Relaxed structures from a DFT study of Ge on Si's site next to interstitial O in Si (Fd-3m)

They can include metastable forms, forms that only their symmetry keeps from distorting, and reference structures, such as a clean host or a free molecule. Many lattices were held, and may come from another functional. Learned potentials proposed many of the starting structures, and made any amorphous part.

A supercell with the defect (1 Ge, 1 O and 63 Si atoms), relaxed in r2SCAN:
65
Lattice="10.8884 0 0 0 0 10.8885 0 -10.8885 0" pbc="T T T"
Si 3.381 -2.044 0.648
Si 6.101 -10.203 0.684
Si 3.388 -7.497 0.667
Si 8.831 -7.459 0.694
Si 0.687 -4.753 0.65
Si 6.112 -4.753 0.68
Si 0.624 -10.074 0.804
Si 8.748 -2.023 0.757
Si 4.747 -8.841 2.04
Si 2.036 -6.118 2.023
Si 7.475 -6.099 2.044
Si 4.749 -3.382 2.027
Si 10.21 -3.38 2.016
Si 2.008 -0.674 2.011
Si 10.171 -8.747 2.132
Si 7.429 -0.656 2.089
Si 3.393 -10.229 3.383
Si 8.826 -10.191 3.423
Si 6.123 -7.485 3.398
Si 0.692 -7.447 3.439
Si 3.41 -4.771 3.379
Si 8.862 -4.752 3.39
Si 0.677 -2.04 3.394
Si 6.108 -2.046 3.409
Si 2.054 -3.411 4.731
Si 7.495 -3.394 4.747
Si 4.781 -0.677 4.738
Si 10.209 -0.672 4.749
Si 2.045 -8.861 4.753
Si 7.474 -8.836 4.783
Si 4.768 -6.126 4.755
Si 10.208 -6.117 4.764
Si 0.687 -10.226 6.119
Si 6.115 -10.214 6.132
Si 3.417 -7.514 6.109
Si 8.86 -7.491 6.133
Si 0.718 -4.804 6.082
Si 6.153 -4.778 6.108
Si 3.465 -2.072 6.055
Si 8.839 -2.018 6.104
Ge 10.217 -3.444 7.44
Si 2.138 -0.703 7.374
Si 4.756 -8.861 7.498
Si 10.219 -8.859 7.491
Si 2.062 -6.16 7.462
Si 7.495 -6.134 7.492
Si 4.795 -3.422 7.459
Si 7.483 -0.681 7.487
Si 0.972 -2.255 8.649
Si 3.384 -10.232 8.842
Si 0.681 -7.488 8.843
Si 6.133 -7.505 8.844
Si 3.498 -4.866 8.804
Si 6.121 -2.048 8.839
Si 8.797 -10.167 8.852
Si 8.834 -4.779 8.873
O 0.273 -1.338 9.778
Si 2.013 -8.862 10.209
Si 7.468 -8.827 10.226
Si 4.805 -6.17 10.212
Si 10.211 -6.13 10.208
Si 2.178 -3.539 10.16
Si 7.477 -3.392 10.212
Si 4.761 -0.685 10.197
Si 9.998 -0.452 10.467

A supercell with the defect (1 Ge, 1 O and 63 Si atoms), relaxed in HSE06:
65
Lattice="10.8884 0 0 0 0 10.8885 0 -10.8885 0" pbc="T T T"
Si 3.382 -2.045 0.649
Si 6.101 -10.203 0.685
Si 3.388 -7.496 0.668
Si 8.832 -7.46 0.694
Si 0.686 -4.753 0.651
Si 6.112 -4.754 0.68
Si 0.625 -10.076 0.804
Si 8.748 -2.022 0.758
Si 4.747 -8.841 2.04
Si 2.036 -6.118 2.023
Si 7.476 -6.1 2.044
Si 4.75 -3.382 2.027
Si 10.209 -3.381 2.017
Si 2.009 -0.674 2.012
Si 10.172 -8.748 2.132
Si 7.429 -0.656 2.09
Si 3.393 -10.229 3.383
Si 8.826 -10.192 3.423
Si 6.123 -7.486 3.399
Si 0.693 -7.448 3.439
Si 3.41 -4.772 3.379
Si 8.862 -4.753 3.39
Si 0.677 -2.041 3.394
Si 6.107 -2.046 3.409
Si 2.055 -3.411 4.73
Si 7.495 -3.394 4.747
Si 4.781 -0.677 4.738
Si 10.209 -0.672 4.748
Si 2.046 -8.86 4.752
Si 7.474 -8.837 4.782
Si 4.768 -6.126 4.755
Si 10.208 -6.118 4.763
Si 0.687 -10.225 6.118
Si 6.114 -10.214 6.132
Si 3.417 -7.515 6.11
Si 8.858 -7.49 6.133
Si 0.72 -4.807 6.08
Si 6.152 -4.777 6.108
Si 3.464 -2.072 6.056
Si 8.838 -2.018 6.103
Ge 10.218 -3.445 7.438
Si 2.139 -0.701 7.375
Si 4.757 -8.861 7.497
Si 10.219 -8.858 7.489
Si 2.063 -6.161 7.462
Si 7.494 -6.133 7.492
Si 4.794 -3.421 7.459
Si 7.482 -0.68 7.486
Si 0.972 -2.252 8.651
Si 3.386 -10.231 8.843
Si 0.681 -7.489 8.843
Si 6.133 -7.505 8.844
Si 3.497 -4.865 8.804
Si 6.121 -2.048 8.84
Si 8.795 -10.165 8.851
Si 8.833 -4.78 8.874
O 0.269 -1.336 9.774
Si 2.014 -8.861 10.209
Si 7.467 -8.825 10.227
Si 4.805 -6.17 10.213
Si 10.211 -6.13 10.208
Si 2.178 -3.537 10.161
Si 7.477 -3.392 10.213
Si 4.762 -0.684 10.198
Si 9.998 -0.451 10.465

A supercell with the defect (1 Ge, 1 O and 63 Si atoms), relaxed in PBEsol:
65
Lattice="10.8884 0 0 0 0 10.8885 0 -10.8885 0" pbc="T T T"
Si 0.686 -4.749 0.645
Si 3.374 -2.044 0.642
Si 6.1 -10.203 0.681
Si 3.383 -7.498 0.666
Si 8.83 -7.46 0.692
Si 6.105 -4.751 0.685
Si 0.619 -10.059 0.812
Si 8.74 -2.028 0.753
Si 4.746 -8.84 2.037
Si 2.033 -6.114 2.019
Si 7.472 -6.099 2.042
Si 4.742 -3.375 2.028
Si 10.208 -3.378 2.012
Si 2.002 -0.673 2.002
Si 10.166 -8.732 2.146
Si 7.424 -0.656 2.088
Si 3.394 -10.236 3.375
Si 8.823 -10.193 3.42
Si 6.121 -7.485 3.397
Si 0.699 -7.437 3.448
Si 3.406 -4.77 3.377
Si 8.865 -4.754 3.384
Si 0.675 -2.037 3.39
Si 6.106 -2.049 3.411
Si 2.053 -8.863 4.746
Si 2.049 -3.41 4.729
Si 7.498 -3.399 4.742
Si 4.779 -0.677 4.738
Si 10.207 -0.671 4.745
Si 7.47 -8.837 4.781
Si 4.766 -6.124 4.753
Si 10.209 -6.108 4.772
Si 0.685 -10.218 6.11
Si 6.108 -10.21 6.132
Si 3.417 -7.514 6.107
Si 8.855 -7.488 6.128
Si 0.713 -4.788 6.096
Si 6.151 -4.776 6.105
Si 3.457 -2.072 6.054
Si 8.834 -2.016 6.098
Si 2.131 -0.693 7.37
Si 4.753 -8.858 7.501
Si 10.22 -8.853 7.482
Si 2.06 -6.159 7.459
Si 7.491 -6.135 7.49
Si 4.791 -3.419 7.456
Ge 10.206 -3.426 7.457
Si 7.477 -0.683 7.479
Si 0.981 -2.252 8.657
Si 3.381 -10.231 8.842
Si 8.815 -10.184 8.837
Si 0.681 -7.486 8.84
Si 6.145 -7.517 8.847
Si 3.514 -4.882 8.797
Si 6.118 -2.048 8.838
Si 8.827 -4.782 8.874
O 0.339 -1.355 9.862
Si 2.01 -8.862 10.207
Si 7.485 -8.845 10.224
Si 4.816 -6.182 10.218
Si 10.21 -6.131 10.207
Si 2.192 -3.554 10.154
Si 7.469 -3.397 10.211
Si 4.76 -0.685 10.196
Si 10.005 -0.456 10.474

A supercell with the defect (1 Ge, 1 O and 63 Si atoms), relaxed in RPBE:
65
Lattice="10.8884 0 0 0 0 10.8885 0 -10.8885 0" pbc="T T T"
Si 0.687 -4.75 0.646
Si 3.378 -2.045 0.646
Si 6.1 -10.203 0.682
Si 3.384 -7.497 0.667
Si 8.831 -7.459 0.693
Si 6.107 -4.753 0.683
Si 0.62 -10.063 0.811
Si 8.739 -2.026 0.758
Si 4.746 -8.84 2.038
Si 2.033 -6.115 2.02
Si 7.473 -6.099 2.044
Si 4.746 -3.38 2.027
Si 10.208 -3.38 2.012
Si 2.005 -0.674 2.006
Si 10.167 -8.737 2.142
Si 7.424 -0.655 2.091
Si 3.394 -10.233 3.377
Si 8.824 -10.191 3.422
Si 6.122 -7.486 3.397
Si 0.697 -7.441 3.444
Si 3.408 -4.771 3.377
Si 8.865 -4.753 3.386
Si 0.675 -2.039 3.39
Si 6.106 -2.05 3.41
Si 2.05 -8.862 4.748
Si 2.052 -3.41 4.728
Si 7.496 -3.397 4.743
Si 4.78 -0.676 4.737
Si 10.208 -0.67 4.745
Si 7.471 -8.836 4.783
Si 4.767 -6.125 4.753
Si 10.208 -6.113 4.767
Si 0.686 -10.22 6.112
Si 6.11 -10.211 6.131
Si 3.418 -7.515 6.107
Si 8.858 -7.488 6.131
Si 0.719 -4.798 6.086
Si 6.153 -4.777 6.105
Si 3.461 -2.072 6.054
Si 8.833 -2.012 6.097
Ge 10.209 -3.436 7.448
Si 2.136 -0.694 7.369
Si 4.754 -8.86 7.5
Si 10.22 -8.856 7.485
Si 2.062 -6.161 7.46
Si 7.492 -6.135 7.492
Si 4.794 -3.42 7.456
Si 7.478 -0.68 7.482
Si 0.985 -2.255 8.652
Si 3.382 -10.23 8.843
Si 8.805 -10.174 8.841
Si 0.681 -7.487 8.841
Si 6.14 -7.513 8.845
Si 3.51 -4.878 8.797
Si 6.119 -2.048 8.838
Si 8.826 -4.783 8.878
O 0.318 -1.351 9.839
Si 2.01 -8.862 10.208
Si 7.478 -8.836 10.226
Si 4.811 -6.179 10.217
Si 10.21 -6.131 10.208
Si 2.191 -3.551 10.157
Si 7.47 -3.394 10.213
Si 4.76 -0.685 10.196
Si 9.995 -0.45 10.475
